Relaxed surfaces of CsTe6Y12Bi9 (P-31m)

Miller indices refer to the conventional cell with roughly a = 7.7 Å, c = 20.1 Å. A slab's termination, or an adsorbate's site, needn't be the most stable one. Unless it was free, the lattice is the bulk crystal's, which may come from another functional.

A (0001) slab (18 Bi, 2 Cs, 12 Te and 24 Y atoms), relaxed in r2SCAN+rVV10:
56
Lattice="7.6507 0 0 0 13.2514 0 0 0 36.7021" pbc="T T F"
Cs 0.005 0 8.443
Te 2.537 0 11.141
Te 6.372 2.195 11.142
Te 2.552 4.407 11.101
Te 6.385 6.626 11.104
Te 2.552 8.845 11.101
Te 6.372 11.057 11.142
Y 3.81 2.231 12.729
Y 0.015 4.438 12.702
Y 3.833 6.626 12.679
Y 0.015 8.813 12.702
Y 3.81 11.02 12.729
Y 7.642 0 12.805
Bi 5.075 0 14.707
Bi 1.271 2.223 14.71
Bi 5.105 4.425 14.689
Bi 1.289 6.626 14.692
Bi 5.105 8.826 14.689
Bi 1.271 11.028 14.71
Y 2.538 0 16.499
Y 6.367 2.213 16.49
Y 2.56 4.424 16.49
Y 6.386 6.626 16.482
Y 2.56 8.828 16.49
Y 6.367 11.038 16.49
Bi 0.005 4.417 18.347
Bi 0.005 8.834 18.347
Bi 7.634 0 18.352
Bi 3.82 2.209 18.355
Bi 3.842 6.626 18.35
Bi 3.82 11.043 18.355
Y 5.09 0 20.22
Y 1.265 2.202 20.212
Y 5.109 4.413 20.213
Y 1.288 6.626 20.203
Y 5.109 8.839 20.213
Y 1.265 11.049 20.212
Bi 2.537 0 22.01
Bi 6.371 2.201 22.013
Bi 2.555 4.403 21.992
Bi 6.401 6.626 21.996
Bi 2.555 8.849 21.992
Bi 6.371 11.051 22.013
Y 3.834 6.626 23.897
Y 7.643 0 24.023
Y 3.81 2.188 24
Y 0.016 4.394 23.973
Y 0.016 8.857 23.973
Y 3.81 11.064 24
Te 5.091 0 25.598
Te 1.273 2.219 25.601
Te 5.104 4.431 25.56
Te 1.289 6.626 25.561
Te 5.104 8.82 25.56
Te 1.273 11.032 25.601
Cs 3.82 6.626 28.259

A (11-23) slab (36 Bi, 4 Cs, 24 Te and 48 Y atoms), relaxed in r2SCAN+rVV10 with the first 49 atoms held:
112
Lattice="13.2514 0 0 -6.6257 23.3385 0 0 0 28.9315" pbc="T T F"
Te 2.205 5.695 12.298
Te 6.626 5.692 12.293
Te 11.046 5.695 12.298
Y 0 7.737 12.607
Y 4.417 7.703 12.626
Y 8.834 7.703 12.626
Bi -2.214 10.062 12.762
Bi 2.214 10.062 12.762
Bi 6.626 10.057 12.754
Y 0 12.244 12.989
Y 4.419 12.245 12.991
Y 8.833 12.245 12.991
Bi -2.209 14.491 13.186
Bi 2.209 14.491 13.186
Bi 6.626 14.491 13.186
Y -4.419 16.737 13.382
Y 0 16.738 13.384
Y 4.419 16.737 13.382
Bi -2.214 18.92 13.611
Bi 2.214 18.92 13.611
Bi 6.626 18.924 13.618
Y -4.417 21.278 13.747
Y 4.417 21.278 13.747
Y 0 21.245 13.766
Te -2.205 23.287 14.074
Te 2.205 23.287 14.074
Te 6.626 23.29 14.08
Cs 0 3.762 14.852
Te 0 7.573 15.624
Te 4.421 7.576 15.629
Te 8.831 7.576 15.629
Y 6.626 9.618 15.938
Y -2.209 9.584 15.957
Y 2.209 9.584 15.957
Bi 0 11.938 16.085
Bi 4.412 11.943 16.093
Bi 8.839 11.943 16.093
Y -2.207 14.126 16.322
Y 2.207 14.126 16.322
Y 6.626 14.125 16.32
Bi -4.417 16.372 16.517
Bi 0 16.372 16.517
Bi 4.417 16.372 16.517
Y -2.207 18.618 16.712
Y 2.207 18.618 16.712
Y 6.626 18.619 16.715
Bi -4.412 20.801 16.942
Bi 0 20.805 16.949
Bi 4.412 20.801 16.942
Te 0 6.01 7.648
Te 4.391 4.045 8.677
Te 8.86 4.045 8.677
Y 6.626 5.903 9.319
Bi 4.503 8.349 9.307
Bi 8.748 8.349 9.307
Y 2.489 6.092 9.375
Y 10.762 6.092 9.375
Bi 0 8.397 9.354
Y -2.333 10.472 9.749
Y 2.333 10.472 9.749
Bi 0 12.598 9.732
Bi 4.436 12.707 9.721
Bi 8.815 12.707 9.721
Y 6.626 10.482 9.76
Bi -4.401 17.016 10.132
Bi 0 17.009 10.128
Bi 4.401 17.016 10.132
Y -2.193 14.816 10.165
Y 2.193 14.816 10.165
Y 6.626 14.856 10.167
Cs 0 1.166 10.398
Y -2.207 19.225 10.607
Y 2.207 19.225 10.607
Y 6.626 19.203 10.615
Te -4.427 21.287 10.65
Te 4.427 21.287 10.65
Te 0 21.27 10.667
Cs 6.626 1.913 11.268
Y -2.19 23.129 17.111
Y 2.19 23.129 17.111
Y 6.626 23.135 17.112
Te 2.202 1.832 17.41
Te 6.626 1.82 17.418
Te 11.05 1.832 17.41
Cs 6.626 5.611 18.55
Te -2.209 9.609 19.032
Te 2.209 9.609 19.032
Te 6.626 9.602 19.031
Y 0 11.632 19.095
Y 4.41 11.632 19.1
Y 8.841 11.632 19.1
Y -4.429 16.038 19.539
Y 0 16.003 19.538
Y 4.429 16.038 19.539
Bi -2.22 13.858 19.565
Bi 2.22 13.858 19.565
Bi 6.626 13.861 19.567
Bi -2.186 18.153 19.973
Bi 2.186 18.153 19.973
Bi 6.626 18.237 19.969
Y -4.306 20.365 19.954
Y 0 20.381 19.95
Y 4.306 20.365 19.954
Y 2.46 1.445 20.341
Y 10.792 1.445 20.341
Bi 6.626 22.438 20.319
Y 6.626 1.547 20.408
Bi -2.152 22.486 20.401
Bi 2.152 22.486 20.401
Te 4.43 3.376 21.127
Te 8.821 3.376 21.127
Te 0 1.378 22.126

A (11-22) slab (27 Bi, 3 Cs, 18 Te and 36 Y atoms), relaxed in r2SCAN+rVV10 with the first 34 atoms held:
84
Lattice="13.2514 0 0 0 21.7145 0 0 0 28.0049" pbc="T T F"
Y 2.209 18.826 12.017
Y 6.626 18.79 12.031
Y 11.043 18.826 12.017
Y 4.417 6.932 12.408
Y 8.834 6.932 12.408
Y 0 6.968 12.394
Te 4.421 20.761 12.649
Te 8.831 20.761 12.649
Te 0 20.763 12.655
Bi 2.214 9.241 12.904
Bi 6.626 9.238 12.896
Bi 11.038 9.241 12.904
Y 0 11.363 13.463
Y 4.419 11.364 13.465
Y 8.833 11.364 13.465
Cs 0 2.696 14.002
Bi 2.209 13.553 14.002
Bi 6.626 13.553 14.002
Bi 11.043 13.553 14.002
Y 0 15.743 14.542
Y 4.419 15.742 14.54
Y 8.833 15.742 14.54
Bi 2.214 17.864 15.101
Bi 6.626 17.868 15.109
Bi 11.038 17.864 15.101
Te 0 6.343 15.35
Te 4.421 6.345 15.356
Te 8.831 6.345 15.356
Y 0 20.138 15.611
Y 4.417 20.174 15.597
Y 8.834 20.174 15.597
Y 2.209 8.28 15.988
Y 6.626 8.316 15.974
Y 11.043 8.28 15.988
Te 0 6.098 7.222
Te 4.437 3.97 7.959
Te 8.814 3.97 7.959
Y 6.626 5.718 8.901
Y 2.471 5.816 8.961
Y 10.78 5.816 8.961
Bi 0 8.148 9.305
Bi 4.479 8.087 9.263
Bi 8.772 8.087 9.263
Y 2.327 10.142 10.004
Y 6.626 10.128 10.007
Y 10.925 10.142 10.004
Cs 6.626 1.619 10.303
Bi 0 12.254 10.339
Bi 4.438 12.354 10.333
Bi 8.813 12.354 10.333
Y 2.194 14.403 11.078
Y 6.626 14.437 11.086
Y 11.057 14.403 11.078
Bi 0 16.615 11.35
Bi 4.4 16.616 11.368
Bi 8.851 16.616 11.368
Te 2.192 4.975 11.796
Te 6.626 5 11.834
Te 11.06 4.975 11.796
Te 2.192 0.416 16.209
Te 6.626 0.391 16.17
Te 11.06 0.416 16.209
Bi 4.4 10.49 16.637
Bi 8.851 10.49 16.637
Bi 0 10.491 16.655
Y 2.194 12.703 16.926
Y 6.626 12.669 16.919
Y 11.057 12.703 16.926
Cs 6.626 3.772 17.702
Bi 4.438 14.751 17.672
Bi 8.813 14.751 17.672
Bi 0 14.851 17.666
Y 2.327 16.964 18.001
Y 6.626 16.978 17.998
Y 10.925 16.964 18.001
Bi 0 18.957 18.7
Bi 4.479 19.018 18.742
Bi 8.772 19.018 18.742
Y 2.471 21.29 19.043
Y 10.78 21.29 19.043
Y 6.626 21.388 19.104
Te 4.437 1.421 20.046
Te 8.814 1.421 20.046
Te 0 21.008 20.783

A (11-24) slab (36 Bi, 4 Cs, 24 Te and 48 Y atoms), relaxed in r2SCAN+rVV10 with the first 56 atoms held:
112
Lattice="13.2514 0 0 0 25.4385 0 0 0 26.2143" pbc="T T F"
Y 4.417 17.221 11.246
Y 8.834 17.221 11.246
Y 0 17.19 11.269
Te 2.205 19.255 11.308
Te 6.626 19.259 11.313
Te 11.046 19.255 11.308
Bi 2.214 14.865 11.42
Bi 6.626 14.87 11.427
Bi 11.038 14.865 11.42
Y 0 12.672 11.481
Y 4.419 12.67 11.479
Y 8.833 12.67 11.479
Bi 2.209 10.418 11.579
Bi 6.626 10.418 11.579
Bi 11.043 10.418 11.579
Cs 6.626 23.138 11.579
Bi 2.214 5.972 11.739
Bi 6.626 5.967 11.731
Bi 11.038 5.972 11.739
Y 0 8.165 11.678
Y 4.419 8.166 11.68
Y 8.833 8.166 11.68
Te 6.626 1.578 11.846
Te 2.205 1.582 11.851
Te 11.046 1.582 11.851
Y 0 3.647 11.889
Y 4.417 3.616 11.912
Y 8.834 3.616 11.912
Y 2.209 19.521 14.302
Y 6.626 19.491 14.325
Y 11.043 19.521 14.302
Te 0 21.56 14.369
Te 4.421 21.556 14.364
Te 8.831 21.556 14.364
Y 2.207 14.971 14.535
Y 6.626 14.973 14.537
Y 11.044 14.971 14.535
Bi 0 17.171 14.483
Bi 4.412 17.166 14.476
Bi 8.839 17.166 14.476
Cs 0 0 14.635
Bi 0 12.719 14.635
Bi 4.417 12.719 14.635
Bi 8.834 12.719 14.635
Y 2.207 10.467 14.736
Y 6.626 10.466 14.734
Y 11.044 10.467 14.736
Bi 0 8.267 14.787
Bi 4.412 8.273 14.794
Bi 8.839 8.273 14.794
Te 0 3.879 14.902
Te 4.421 3.883 14.907
Te 8.831 3.883 14.907
Y 6.626 5.948 14.945
Y 2.209 5.917 14.968
Y 11.043 5.917 14.968
Te 0 1.27 7.205
Bi 0 12.495 8.225
Bi 4.402 12.501 8.229
Bi 8.85 12.501 8.229
Te 0 16.794 8.218
Te 4.419 16.786 8.209
Te 8.832 16.786 8.209
Bi 0 8.078 8.402
Bi 4.436 8.183 8.38
Bi 8.815 8.183 8.38
Y 2.208 14.776 8.397
Y 6.626 14.767 8.404
Y 11.044 14.776 8.397
Bi 4.509 3.803 8.545
Bi 8.743 3.803 8.545
Y 2.193 10.333 8.541
Y 11.059 10.333 8.541
Y 6.626 10.375 8.537
Bi 0 3.861 8.581
Te 4.396 24.881 8.553
Te 8.855 24.881 8.553
Y 2.332 5.971 8.699
Y 6.626 5.984 8.709
Y 10.919 5.971 8.699
Y 6.626 1.367 8.859
Y 2.493 1.577 8.902
Y 10.759 1.577 8.902
Cs 0 22.283 10.47
Cs 6.626 0.855 15.745
Y 4.133 21.561 17.312
Y 9.118 21.561 17.312
Y 0 21.771 17.355
Y 0 17.153 17.505
Y 4.293 17.166 17.515
Y 8.958 17.166 17.515
Bi 6.626 19.277 17.633
Y 0 12.762 17.677
Y 4.433 12.804 17.673
Y 8.818 12.804 17.673
Bi 2.117 19.335 17.67
Bi 11.134 19.335 17.67
Te 2.229 23.695 17.662
Te 11.022 23.695 17.662
Y 0 8.37 17.81
Y 4.418 8.362 17.817
Y 8.833 8.362 17.817
Bi 2.189 14.955 17.835
Bi 11.062 14.955 17.835
Bi 6.626 15.06 17.812
Te 6.626 6.344 17.996
Te 2.207 6.351 18.005
Te 11.045 6.351 18.005
Bi 2.224 10.636 17.985
Bi 6.626 10.643 17.989
Bi 11.027 10.636 17.985
Te 6.626 21.868 19.009

A (21-33) slab (45 Bi, 5 Cs, 30 Te and 60 Y atoms), relaxed in r2SCAN+rVV10 with the first 56 atoms held:
140
Lattice="20.2418 0 0 -1.4458 21.6663 0 0 0 29.1471" pbc="T T F"
Te 9.161 20.068 12.34
Y 5.302 10.391 12.357
Bi 2.892 12.425 12.496
Y 0.481 14.458 12.633
Te 16.871 4.783 12.654
Bi 18.313 16.428 12.803
Cs 5.783 1.737 12.888
Y 14.458 6.561 12.884
Y 15.904 18.578 12.891
Bi 12.05 8.712 12.973
Y 9.64 10.681 13.142
Te 13.491 20.357 13.121
Bi 7.229 12.715 13.279
Te 0.96 5.072 13.436
Y 4.819 14.749 13.419
Bi 2.405 16.714 13.577
Y 18.796 6.887 13.654
Y 0 18.868 13.674
Bi 16.381 9.004 13.763
Y 13.975 10.971 13.925
Te 17.831 20.648 13.91
Bi 11.567 13.004 14.062
Te 5.302 5.36 14.214
Y 9.159 15.038 14.2
Bi 6.753 17.004 14.361
Y 2.892 7.14 14.45
Bi 0.486 9.294 14.548
Y 4.338 19.121 14.471
Y 18.314 11.259 14.705
Te 1.932 20.936 14.688
Bi 15.904 13.294 14.845
Te 9.642 5.652 15.003
Y 13.493 15.327 14.982
Cs 18.796 2.605 15.237
Y 7.229 7.43 15.233
Bi 11.084 17.296 15.152
Y 8.675 19.447 15.24
Bi 4.821 9.58 15.322
Y 2.411 11.55 15.491
Te 6.262 21.225 15.47
Bi 0 13.583 15.628
Te 13.973 5.941 15.785
Y 17.832 15.617 15.768
Bi 15.418 17.582 15.926
Y 11.567 7.755 16.003
Y 13.013 19.736 16.023
Bi 9.151 9.873 16.112
Y 6.746 11.839 16.274
Te 10.602 21.517 16.259
Bi 4.338 13.872 16.411
Y 1.929 15.906 16.549
Te 18.315 6.228 16.563
Bi -0.476 17.872 16.71
Y 15.904 8.009 16.799
Y 17.35 19.99 16.82
Bi 13.499 10.163 16.897
Te 15.322 3.901 8.222
Bi 10.556 7.378 8.74
Te 19.764 4.177 9.008
Y 13.137 5.522 9.152
Bi 5.792 11.258 9.262
Y 8.187 9.303 9.491
Bi 1.045 15.198 9.547
Te 8.204 5.807 9.561
Y 3.571 13.409 9.706
Y 17.305 5.576 9.751
Bi 14.938 7.805 9.766
Te 16.613 18.903 9.946
Bi 10.142 11.611 10.016
Y -1.141 17.396 10.044
Te 3.985 4.21 10.128
Y 12.508 9.66 10.181
Bi 5.452 15.634 10.321
Cs 19.943 0.678 10.38
Y 7.718 13.517 10.385
Y 1.454 5.757 10.58
Bi 19.256 7.945 10.563
Y 2.967 17.491 10.711
Bi 14.473 11.918 10.824
Te 0.729 19.528 10.757
Y 16.88 9.872 10.913
Bi 9.679 15.867 11.094
Cs 14.794 1.748 11.226
Y 12.033 13.853 11.186
Y 5.597 6.267 11.356
Bi 3.277 8.254 11.359
Y 7.28 17.873 11.528
Te 4.878 19.697 11.484
Y 0.863 10.093 11.657
Bi 18.768 12.19 11.677
Te 12.39 4.529 11.824
Bi 13.964 16.15 11.93
Y 16.313 14.12 11.966
Y 10.096 6.471 12.08
Y 11.529 18.151 12.296
Bi 7.682 8.48 12.352
Te 16.425 0.155 17.004
Y 11.105 12.185 17.119
Bi 8.728 14.191 17.194
Bi 3.91 18.087 17.349
Te 2.446 6.502 17.415
Y 0.14 8.331 17.401
Y 6.316 16.147 17.414
Y 1.465 20.137 17.628
Te 0.619 0.428 17.761
Bi 17.971 10.416 17.82
Y 15.481 12.432 17.822
Cs 11.365 3.337 17.971
Y 10.755 16.525 18.044
Bi 13.075 14.41 18.091
Te 6.753 6.915 18.23
Y 4.346 8.714 18.173
Y 5.979 20.342 18.329
Bi 8.292 18.316 18.357
Bi 1.889 10.717 18.588
Y -0.366 12.862 18.568
Y 14.984 16.752 18.803
Bi 17.359 14.667 18.887
Te 11.124 7.227 19.039
Y 8.669 9.088 18.987
Bi 12.608 18.671 19.146
Y 10.176 20.762 19.132
Y 3.871 13.069 19.307
Bi 6.153 10.956 19.376
Y -0.932 16.966 19.522
Te 9.09 0.565 19.721
Y 12.765 9.554 19.707
Bi 1.474 15.032 19.704
Te 15.886 9.508 19.787
Bi 16.907 18.854 19.946
Y 14.513 21.162 19.893
Y 7.972 13.229 19.988
Bi 10.502 11.468 20.209
Y 3.387 17.372 20.229
Te 3.401 20.702 20.192
Te 13.477 0.954 20.421
Bi 5.756 15.347 20.477
Y 18.638 21.251 20.465
Bi 0.921 19.289 20.904
Te 17.898 1.134 21.419

A (21-32) slab (45 Bi, 5 Cs, 30 Te and 60 Y atoms), relaxed in r2SCAN+rVV10 with the first 67 atoms held:
140
Lattice="20.2418 0 0 5.7834 20.9302 0 0 0 30.757" pbc="T T F"
Y 23.617 13.07 12.499
Y 12.531 9.258 12.577
Y 21.688 5.394 12.672
Te 12.048 18.677 12.841
Bi 10.121 11.264 12.944
Bi 21.211 15.005 12.88
Bi 19.279 7.521 13.001
Te 8.189 3.852 13.053
Y 18.796 17.097 13.226
Y 7.71 13.269 13.309
Y 16.87 9.459 13.391
Y 5.783 5.631 13.473
Te 16.39 18.876 13.646
Bi 5.3 15.207 13.698
Bi 3.368 7.723 13.819
Bi 14.458 11.464 13.755
Te 12.531 4.051 13.858
Y 23.133 17.334 14.028
Y 12.048 13.47 14.122
Y 21.204 9.658 14.2
Y 10.121 5.793 14.293
Bi 9.634 15.404 14.499
Te 20.721 19.075 14.456
Cs 5.783 1.199 14.565
Bi 7.716 7.923 14.632
Bi 18.796 11.664 14.565
Te 16.871 4.252 14.675
Y 7.229 17.534 14.838
Y 16.388 13.669 14.93
Y 5.302 9.858 15.009
Y 14.458 5.993 15.103
Bi 13.982 15.605 15.312
Te 25.061 19.277 15.272
Bi 12.05 8.12 15.433
Bi 23.133 11.863 15.376
Te 21.202 4.451 15.485
Y 20.722 13.868 15.74
Y 11.567 17.696 15.658
Y 9.64 10.058 15.822
Y 18.796 6.23 15.905
Bi 18.313 15.806 16.13
Te 9.161 19.475 16.078
Bi 7.229 12.063 16.186
Te 5.302 4.65 16.29
Bi 16.381 8.322 16.251
Y 15.904 17.933 16.459
Y 13.975 10.258 16.632
Y 4.819 14.069 16.554
Y 2.892 6.393 16.724
Bi 22.647 16.004 16.931
Te 13.491 19.675 16.887
Cs 18.796 1.798 16.997
Bi 11.567 12.263 16.997
Te 9.642 4.851 17.107
Bi 20.728 8.522 17.063
Y 20.242 18.133 17.27
Y 18.314 10.457 17.44
Y 9.159 14.268 17.362
Y 7.229 6.592 17.535
Bi 6.753 16.204 17.743
Te 17.831 19.876 17.704
Bi 15.904 12.463 17.807
Te 13.973 5.051 17.916
Bi 4.821 8.719 17.864
Y 24.579 18.296 18.089
Y 13.493 14.468 18.172
Y 22.653 10.657 18.254
Te 2.137 2.979 7.943
Te 6.716 5.203 8.31
Bi 17.751 6.655 8.633
Y 20.266 4.708 8.895
Te 15.464 4.932 9.31
Y 3.952 4.736 9.467
Te 11.273 3.357 9.608
Bi 22.077 6.97 9.635
Y 15.417 8.538 9.605
Bi 13.029 10.48 9.592
Cs 0.079 0.069 10.213
Y 19.702 8.809 10.346
Y 10.82 12.555 10.281
Bi 8.303 14.339 10.31
Y 8.906 4.898 10.396
Bi 17.359 10.759 10.388
Bi 6.19 7.08 10.501
Y 14.942 12.611 10.98
Te 23.825 17.832 11.035
Y 12.887 5.266 11.122
Y 3.717 8.968 11.077
Bi 12.67 14.725 11.135
Y 6.118 16.419 11.067
Bi 21.668 11.005 11.189
Bi 10.569 7.258 11.312
Te 19.585 3.485 11.468
Y 19.238 12.876 11.82
Y 10.199 16.519 11.76
Y 17.31 5.409 11.884
Y 8.175 9.072 11.89
Bi 16.89 14.904 11.918
Bi 5.78 11.079 12.023
Te 7.945 18.512 12.003
Te 3.844 3.619 12.199
Cs 12.67 0.756 12.274
Bi 14.907 7.365 12.345
Y 14.451 16.807 12.602
Y 11.573 6.942 18.14
Bi 11.111 16.37 18.41
Te 22.201 20.083 18.51
Bi 20.247 12.594 18.731
Te 18.195 5.237 18.761
Bi 9.114 8.832 18.807
Y 17.93 14.7 18.894
Y 8.676 18.359 18.907
Y 15.86 7.182 18.995
Y 6.777 10.894 18.953
Te 6.386 20.278 19.297
Bi 15.482 16.464 19.424
Bi 4.323 12.756 19.528
Bi 13.366 9.002 19.606
Y 13.19 18.498 19.633
Cs 11.675 2.126 19.657
Y 19.938 7.368 19.744
Y 22.191 14.826 19.684
Te 2.505 6.536 19.783
Y 11.073 11.116 19.775
Bi 19.811 16.699 20.237
Bi 17.704 9.381 20.44
Bi 8.658 12.983 20.353
Y 6.287 14.949 20.42
Y 15.2 11.192 20.471
Y 17.371 18.78 20.465
Bi 12.97 13.255 21.146
Bi 24.126 16.775 21.059
Te 14.885 20.272 21.149
Y 10.578 15.256 21.161
Y 21.742 19.05 21.286
Te 10.603 18.615 21.521
Y 5.622 19.088 21.872
Te 19.25 20.424 21.994
Bi 8.146 17.095 22.072
Te 23.667 20.484 23.018

A (20-21) slab (36 Bi, 4 Cs, 24 Te and 48 Y atoms), relaxed in r2SCAN+rVV10 with the first 50 atoms held:
112
Lattice="7.6507 0 0 3.8253 41.1807 0 0 0 30.6895" pbc="T T F"
Te 2.552 2.189 12.553
Bi 7.651 30.086 12.622
Te 8.924 16.802 12.69
Y 7.651 3.757 12.805
Y 5.102 31.921 12.921
Bi 5.103 5.718 13.12
Bi 10.207 33.686 13.209
Y 2.551 7.482 13.414
Y 7.651 35.609 13.522
Te 6.378 22.603 13.636
Bi 7.651 9.318 13.712
Te 5.104 37.214 13.784
Y 3.825 24.17 13.895
Y 5.1 11.153 14.012
Bi 8.929 26.129 14.22
Bi 2.547 12.919 14.294
Cs 7.651 40.115 14.257
Y 6.376 27.896 14.501
Y 7.651 14.879 14.618
Te 6.372 1.834 14.729
Bi 3.825 29.731 14.802
Te 5.098 16.446 14.877
Y 3.825 3.439 14.991
Y 8.925 31.566 15.099
Bi 1.269 5.362 15.304
Bi 6.373 33.33 15.394
Y 6.374 7.127 15.592
Y 3.825 35.292 15.708
Te 2.552 22.246 15.823
Bi 3.825 8.963 15.891
Te 8.924 36.86 15.96
Y 7.651 23.814 16.075
Y 1.277 10.798 16.191
Bi 5.103 25.776 16.389
Bi 6.381 12.563 16.478
Y 10.202 27.54 16.684
Y 3.825 14.486 16.792
Te 2.552 1.479 16.906
Bi 7.651 29.375 16.981
Te 8.93 16.091 17.053
Y 7.651 3.046 17.165
Y 5.1 31.21 17.282
Bi 5.103 5.006 17.489
Cs 3.825 18.991 17.526
Bi 10.198 32.977 17.563
Y 2.551 6.772 17.77
Y 7.651 34.936 17.888
Te 6.372 21.891 17.999
Bi 7.651 8.607 18.071
Te 5.098 36.503 18.147
Te 2.767 5.175 7.788
Bi 5.589 7.494 8.286
Y 7.549 5.08 8.651
Te 6.596 25.581 8.89
Bi 7.594 9.922 8.962
Y 2.55 8.006 9.153
Bi 9.435 27.894 9.383
Bi 2.478 13.414 9.653
Y 3.736 25.487 9.748
Y 5.061 11.762 9.812
Te 6.329 2.838 10.097
Te 5.224 16.669 10.116
Bi 3.787 30.344 10.062
Y 6.394 28.439 10.268
Y 7.774 15.312 10.464
Y 3.755 4.293 10.701
Bi 6.299 33.86 10.765
Y 8.887 32.223 10.904
Bi 1.187 6.122 11.141
Te 2.515 23.202 11.184
Y 6.363 7.968 11.332
Te 9.032 37.19 11.378
Bi 3.769 9.649 11.522
Y 3.929 35.794 11.537
Y 1.275 11.468 11.801
Y 7.594 24.727 11.799
Bi 6.378 13.215 12.146
Bi 5.021 26.522 12.236
Y 3.839 15.11 12.288
Cs 4.154 19.621 12.416
Y 10.205 28.378 12.425
Y 5.094 10.311 18.274
Y 3.838 23.704 18.311
Bi 8.863 25.494 18.366
Bi 2.621 12.156 18.472
Cs 10.138 39.24 18.73
Y 7.712 13.98 18.9
Y 6.378 27.304 18.858
Y 3.673 2.966 19.165
Bi 3.83 28.962 19.232
Y 8.952 30.69 19.384
Te 5.129 15.485 19.499
Bi 6.477 32.554 19.55
Te 6.279 1.726 19.575
Y 6.397 6.478 19.799
Bi 1.353 4.867 19.954
Y 3.902 34.329 20.013
Y 7.49 23.555 20.206
Y 1.246 10.253 20.437
Bi 3.857 8.347 20.636
Te 9.007 35.909 20.576
Y 3.907 13.211 20.947
Y 2.525 26.586 20.901
Te 2.598 23.289 21.19
Bi 5.861 10.804 21.311
Bi 5.473 25.559 21.252
Y 5.117 30.641 21.551
Bi 7.715 28.643 21.708
Te 8.697 13.118 21.809
Y 7.782 33.628 22.015
Bi 9.733 31.261 22.359
Te 4.95 33.529 22.914
